Relaxed surfaces of PaN (Fm-3m)

Miller indices refer to the conventional cell with roughly a = 4.9 Å. A slab's termination, or an adsorbate's site, needn't be the most stable one. Unless it was free, the lattice is the bulk crystal's, which may come from another functional.

A (100) slab (6 N and 6 Pa atoms), relaxed in PBEsol:
12
Lattice="3.4682 0 0 0 3.4682 0 0 0 27.762" pbc="T T F"
N 0 0 7.742
Pa 1.734 1.734 7.824
Pa 0 0 10.229
N 1.734 1.734 10.187
N 0 0 12.665
Pa 1.734 1.734 12.653
Pa 0 0 15.109
N 1.734 1.734 15.097
Pa 1.734 1.734 17.533
N 0 0 17.575
Pa 0 0 19.938
N 1.734 1.734 20.02

A (311) slab (11 N and 11 Pa atoms), relaxed in PBEsol with the first 10 atoms held:
22
Lattice="3.4682 0 0 -1.7341 5.7514 0 0 0 31.028" pbc="T T F"
Pa 1.734 3.66 12.187
N 0 5.229 12.926
Pa 0 1.046 13.665
N 1.734 2.614 14.405
Pa 0 4.183 15.144
N 0 0 15.884
Pa 1.734 1.569 16.623
N 0 3.137 17.363
Pa 1.734 4.706 18.102
N 1.734 0.523 18.841
Pa 0 0.074 7.951
N 1.734 1.518 8.418
Pa 0 3.072 9.208
N 1.734 4.66 9.961
Pa 1.734 0.506 10.739
N 0 2.112 11.437
Pa 0 2.102 19.54
N 1.734 3.663 20.428
Pa 0 5.257 21.098
N 0 1.141 21.782
Pa 1.734 2.579 22.506
N 0 3.849 22.863

A (111) slab (6 N and 6 Pa atoms), relaxed in PBEsol with the first 6 atoms held:
12
Lattice="3.4682 0 0 -1.7341 3.0036 0 0 0 31.0748" pbc="T T F"
Pa 0 2.002 11.998
N 0 0 13.414
Pa 1.734 1.001 14.829
N 0 2.002 16.245
Pa 0 0 17.661
N 1.734 1.001 19.077
N 0 2.002 8.229
Pa 0 0 9.063
N 1.734 1.001 10.531
Pa 0 2.002 20.494
N 0 0 21.936
Pa 1.734 1.001 23.255

A (211) slab (15 N and 15 Pa atoms), relaxed in PBEsol with the first 12 atoms held:
30
Lattice="3.4682 0 0 0 8.4954 0 0 0 30.5178" pbc="T T F"
Pa 1.734 0 12.756
N 1.734 4.248 12.756
N 0 1.416 13.757
Pa 0 5.664 13.757
Pa 1.734 2.832 14.758
N 1.734 7.079 14.758
Pa 0 0 15.76
N 0 4.248 15.76
N 1.734 1.416 16.761
Pa 1.734 5.664 16.761
Pa 0 2.832 17.762
N 0 7.079 17.762
N 0 1.778 8.19
Pa 1.734 2.934 8.766
N 1.734 7.201 9.199
Pa 0 8.494 9.636
N 0 4.144 9.787
N 1.734 1.458 10.61
Pa 1.734 5.658 10.737
N 0 7.092 11.67
Pa 0 2.818 11.793
Pa 1.734 0.023 18.765
N 1.734 4.218 18.778
Pa 0 5.674 19.72
N 0 1.427 19.799
N 1.734 7.124 20.742
Pa 1.734 2.87 20.806
Pa 0 8.487 21.7
N 0 4.291 21.84
Pa 1.734 5.649 22.545
